Relaxed surfaces of SrRhGe3 (Cmmm)

Miller indices refer to the conventional cell with roughly a = 4.3 Å, b = 22.8 Å, c = 4.3 Å. A slab's termination, or an adsorbate's site, needn't be the most stable one. Unless it was free, the lattice is the bulk crystal's, which may come from another functional.

A (001) slab (18 Ge, 6 Rh and 6 Sr atoms), relaxed in r2SCAN:
30
Lattice="4.2458 0 0 -2.1229 11.2248 0 0 0 28.7178" pbc="T T F"
Sr 0.003 7.892 8.033
Ge 2.12 11.174 8.861
Ge 0.001 4.804 9.534
Ge 2.125 6.329 9.819
Rh 0.003 2.317 9.95
Rh 2.128 8.924 9.903
Ge 2.125 1.259 9.965
Ge 0.002 10.053 10.472
Sr 2.125 3.832 12.019
Sr -0.002 7.395 12.148
Ge 0.008 1.256 12.185
Ge 2.11 9.993 12.237
Ge 2.124 1.245 14.222
Rh 0 2.424 14.35
Ge 0 4.87 14.336
Ge 2.123 6.355 14.382
Rh 2.122 8.801 14.368
Ge -0.001 9.979 14.496
Ge 0.013 1.232 16.481
Ge 2.115 9.969 16.533
Sr 2.125 3.83 16.57
Sr -0.002 7.393 16.699
Ge 2.12 1.172 18.246
Rh -0.005 2.301 18.815
Rh 2.12 8.908 18.768
Ge -0.002 9.966 18.753
Ge -0.002 4.896 18.899
Ge 2.122 6.421 19.184
Ge 0.003 0.051 19.857
Sr 2.12 3.333 20.685

A (001) slab (18 Ge, 6 Rh and 6 Sr atoms), relaxed in r2SCAN with the first 10 atoms held:
30
Lattice="4.2458 0 0 -2.1229 11.2248 0 0 0 26.4982" pbc="T T F"
Ge 0 1.224 12.139
Sr 2.123 3.79 12.139
Sr 0 7.434 12.139
Ge 2.123 10.001 12.139
Ge 2.123 1.228 14.359
Rh 0 2.376 14.359
Ge 0 4.857 14.359
Ge 2.123 6.368 14.359
Rh 2.123 8.848 14.359
Ge 0 9.997 14.359
Sr 2.124 3.594 7.646
Sr -0.001 7.631 7.646
Ge 0.002 1.221 7.83
Ge 2.121 10.004 7.83
Ge 2.123 1.217 9.818
Ge 0 4.858 9.76
Ge 2.123 6.367 9.76
Ge 0 10.008 9.818
Rh 0 2.427 10.024
Rh 2.123 8.798 10.024
Ge 0 1.217 16.536
Ge 2.123 10.008 16.536
Sr 2.123 3.817 16.662
Sr 0 7.408 16.662
Rh 0.001 2.422 18.614
Rh 2.122 8.802 18.614
Ge 2.123 1.303 18.871
Ge 0 9.922 18.871
Ge 0 4.876 19.073
Ge 2.123 6.349 19.073

A (131) slab (24 Ge, 8 Rh and 8 Sr atoms), relaxed in r2SCAN:
40
Lattice="6.1428 0 0 -1.7408 12.1318 0 0 0 24.9528" pbc="T T F"
Ge 4.095 9.985 7.878
Ge 1.49 1.678 8.079
Rh 2.736 5.782 8.086
Sr -0.426 7.018 8.115
Sr 1.018 10.923 8.078
Ge 4.069 1.71 8.202
Ge 1.194 4.075 8.605
Ge 2.623 8.149 8.604
Rh 5.874 0.126 8.738
Ge 4.339 4.103 8.691
Rh -0.202 4.588 10.535
Ge 4.416 0.538 10.639
Ge 1.401 0.584 10.562
Ge 1.142 8.841 10.636
Sr 2.798 5.879 11.051
Sr 4.238 9.785 11.081
Ge 4.463 2.902 11.438
Ge 1.315 2.885 11.5
Ge -0.279 6.86 11.486
Rh 1.155 11.085 11.661
Rh 2.973 3.375 13.292
Ge 4.408 7.6 13.467
Ge -0.335 11.558 13.514
Ge 2.813 11.575 13.452
Sr -0.11 4.675 13.872
Sr 1.33 8.581 13.901
Ge 1.453 1.791 14.314
Ge 2.986 5.619 14.317
Ge 4.468 1.744 14.391
Rh 4.33 9.872 14.418
Rh -0.005 2.202 16.215
Ge 1.506 6.311 16.348
Ge -0.21 10.357 16.261
Ge 2.934 10.385 16.347
Ge 1.801 0.618 16.75
Sr 4.554 7.442 16.837
Ge 4.379 0.65 16.873
Sr 3.111 3.537 16.875
Rh 1.392 8.678 16.867
Ge 0.033 4.475 17.074

A (111) slab (24 Ge, 8 Rh and 8 Sr atoms), relaxed in r2SCAN:
40
Lattice="6.1428 0 0 1.4673 11.3292 0 0 0 27.2288" pbc="T T F"
Ge 5.386 0.097 8.294
Ge 1.854 0.056 8.461
Ge 1.343 6.674 8.493
Sr 4.481 7.871 8.524
Rh 1.48 9.118 8.835
Sr 3.032 3.672 9.332
Rh 6.19 2.195 9.362
Ge 6.106 4.822 9.493
Ge 2.967 9.88 10.639
Ge 4.603 1.05 10.737
Ge 6.238 9.839 10.664
Ge 1.596 1.06 10.868
Ge 4.651 6.069 11.348
Sr 1.58 7.093 11.634
Rh 4.614 8.499 11.806
Rh 3.257 1.987 12.438
Sr 6.259 3.384 12.558
Ge 3.189 4.432 12.706
Ge 6.271 9.479 13.435
Ge 3.24 9.475 13.528
Ge 1.709 0.607 13.701
Ge 4.821 0.604 13.794
Ge 1.76 5.65 14.523
Sr 4.833 6.699 14.671
Rh 1.692 8.095 14.791
Rh 0.335 1.584 15.422
Sr 3.369 2.99 15.594
Ge 6.441 4.014 15.881
Ge 3.353 9.022 16.36
Ge 6.489 9.033 16.492
Ge 1.982 0.202 16.589
Ge 4.854 0.244 16.565
Ge 4.986 5.26 17.736
Sr 1.917 6.411 17.897
Rh 4.902 7.888 17.867
Rh 3.469 0.965 18.394
Sr 0.468 2.211 18.705
Ge 3.606 3.408 18.736
Ge 3.095 10.027 18.768
Ge 5.705 9.986 18.935

A (101) slab (42 Ge, 14 Rh and 14 Sr atoms), relaxed in r2SCAN:
70
Lattice="6.1428 0 0 0 22.4497 0 0 0 24.6051" pbc="T T F"
Sr 4.495 7.528 7.639
Sr 4.495 14.922 7.639
Ge 1.378 6.416 7.73
Ge 1.378 16.033 7.73
Rh 1.53 8.766 7.957
Rh 1.53 13.683 7.957
Ge 1.784 1.223 8.078
Ge 4.436 1.217 8.076
Ge 1.784 21.227 8.078
Ge 4.436 21.233 8.076
Rh 0.039 2.463 9.196
Sr 3.062 3.886 9.169
Ge 6.123 4.935 9.152
Ge 6.123 17.515 9.152
Sr 3.062 18.564 9.169
Rh 0.039 19.987 9.196
Ge 0.002 9.987 9.266
Ge 3.124 9.997 9.289
Ge 0.002 12.463 9.266
Ge 3.124 12.452 9.289
Ge 4.659 6.381 10.739
Ge 4.659 16.068 10.739
Ge 1.567 1.257 10.839
Ge 4.781 1.257 10.835
Sr 1.6 7.452 10.793
Rh 4.689 8.843 10.803
Rh 4.689 13.606 10.803
Sr 1.6 14.998 10.793
Ge 1.567 21.193 10.839
Ge 4.781 21.192 10.835
Rh 3.208 2.424 12.303
Sr 0.137 3.856 12.303
Ge 3.208 4.884 12.303
Ge 0.137 10.01 12.303
Ge 3.208 10.012 12.303
Ge 0.137 12.44 12.303
Ge 3.208 12.438 12.303
Ge 3.208 17.566 12.303
Sr 0.137 18.594 12.303
Rh 3.208 20.026 12.303
Ge 1.635 1.257 13.77
Ge 4.849 1.257 13.766
Sr 4.816 7.452 13.813
Rh 1.727 8.843 13.802
Rh 1.727 13.606 13.802
Sr 4.816 14.998 13.813
Ge 1.635 21.192 13.77
Ge 4.849 21.193 13.766
Ge 1.758 6.381 13.866
Ge 1.758 16.068 13.866
Ge 0.271 9.987 15.339
Ge 3.292 9.997 15.316
Ge 0.271 12.463 15.339
Ge 3.292 12.452 15.316
Rh 0.234 2.463 15.409
Sr 3.354 3.886 15.436
Sr 3.354 18.564 15.436
Rh 0.234 19.987 15.409
Ge 0.293 4.935 15.453
Ge 0.293 17.515 15.453
Ge 1.98 1.217 16.529
Ge 4.632 1.223 16.527
Ge 1.98 21.233 16.529
Ge 4.632 21.227 16.527
Rh 4.886 8.766 16.648
Rh 4.886 13.683 16.648
Ge 5.038 6.416 16.875
Ge 5.038 16.033 16.875
Sr 1.922 7.528 16.966
Sr 1.922 14.922 16.966

A (131) slab with H added as an adsorbate (18 Ge, 1 H, 6 Rh and 6 Sr atoms), relaxed in RPBE with the first 16 atoms held:
31
Lattice="6.2518 0 0 -1.755 12.3453 0 0 0 22.2302" pbc="T T F"
Ge 1.414 1.639 6.576
Ge 4.163 10.16 6.594
Rh 2.813 5.829 6.83
Sr 1.026 11.079 6.836
Sr -0.397 7.081 6.916
Ge 4.013 1.689 7.054
Ge 2.686 8.248 7.322
Rh 5.922 0.104 7.52
Ge 1.335 4.033 7.462
Ge 4.449 4.137 7.491
Ge 1.481 0.656 9.243
Rh -0.135 4.666 9.323
Ge 1.182 8.958 9.387
Ge 4.512 0.526 9.529
Sr 2.9 5.981 9.855
Sr 4.339 9.92 9.875
Ge 4.475 3.027 10.184
Ge -0.194 6.949 10.323
Rh 1.12 11.232 10.394
Ge 1.267 2.894 10.487
Rh 3.078 3.446 12.194
Ge 2.75 11.747 12.257
Ge -0.371 11.835 12.263
Ge 4.56 7.649 12.411
Ge 5.003 1.844 12.629
Sr 1.348 8.813 12.831
Sr -0.025 4.793 12.893
Rh 4.325 10.022 13.046
Ge 3.079 5.72 13.144
Ge 1.347 1.863 13.164
H 3.455 9.238 14.181

A (131) slab with H added as an adsorbate (18 Ge, 1 H, 6 Rh and 6 Sr atoms), relaxed in RPBE with the first 16 atoms held:
31
Lattice="6.2518 0 0 -1.755 12.3453 0 0 0 22.2302" pbc="T T F"
Ge 1.414 1.639 6.576
Ge 4.163 10.16 6.594
Rh 2.813 5.829 6.83
Sr 1.026 11.079 6.836
Sr -0.397 7.081 6.916
Ge 4.013 1.689 7.054
Ge 2.686 8.248 7.322
Rh 5.922 0.104 7.52
Ge 1.335 4.033 7.462
Ge 4.449 4.137 7.491
Ge 1.481 0.656 9.243
Rh -0.135 4.666 9.323
Ge 1.182 8.958 9.387
Ge 4.512 0.526 9.529
Sr 2.9 5.981 9.855
Sr 4.339 9.92 9.875
Ge 4.455 3.029 10.144
Ge -0.217 6.941 10.348
Rh 1.116 11.245 10.392
Ge 1.274 2.896 10.459
Rh 3.081 3.443 12.181
Ge 2.793 11.778 12.227
Ge -0.323 11.858 12.276
Ge 4.595 7.72 12.395
Ge 5.018 1.863 12.599
Sr 1.408 8.86 12.792
Sr 0.08 4.814 12.887
Rh 4.428 10.093 12.904
Ge 1.349 1.906 13.12
Ge 3.304 5.658 13.153
H 2.027 6.45 13.896

A (131) slab (18 Ge, 6 Rh and 6 Sr atoms), relaxed in RPBE with the first 16 atoms held:
30
Lattice="6.2518 0 0 -1.755 12.3453 0 0 0 22.2302" pbc="T T F"
Ge 1.414 1.639 6.576
Ge 4.163 10.16 6.594
Rh 2.813 5.829 6.83
Sr 1.026 11.079 6.836
Sr -0.397 7.081 6.916
Ge 4.013 1.689 7.054
Ge 2.686 8.248 7.322
Rh 5.922 0.104 7.52
Ge 1.335 4.033 7.462
Ge 4.449 4.137 7.491
Ge 1.481 0.656 9.243
Rh -0.135 4.666 9.323
Ge 1.182 8.958 9.387
Ge 4.512 0.526 9.529
Sr 2.9 5.981 9.855
Sr 4.339 9.92 9.875
Ge 4.484 3.03 10.204
Ge -0.198 6.94 10.338
Rh 1.12 11.234 10.404
Ge 1.263 2.9 10.483
Rh 3.07 3.444 12.211
Ge 2.794 11.754 12.236
Ge -0.352 11.861 12.271
Ge 4.549 7.645 12.398
Ge 4.983 1.855 12.669
Sr 1.381 8.813 12.81
Sr -0.034 4.815 12.889
Rh 4.425 10.059 12.898
Ge 3.081 5.728 13.138
Ge 1.33 1.907 13.153
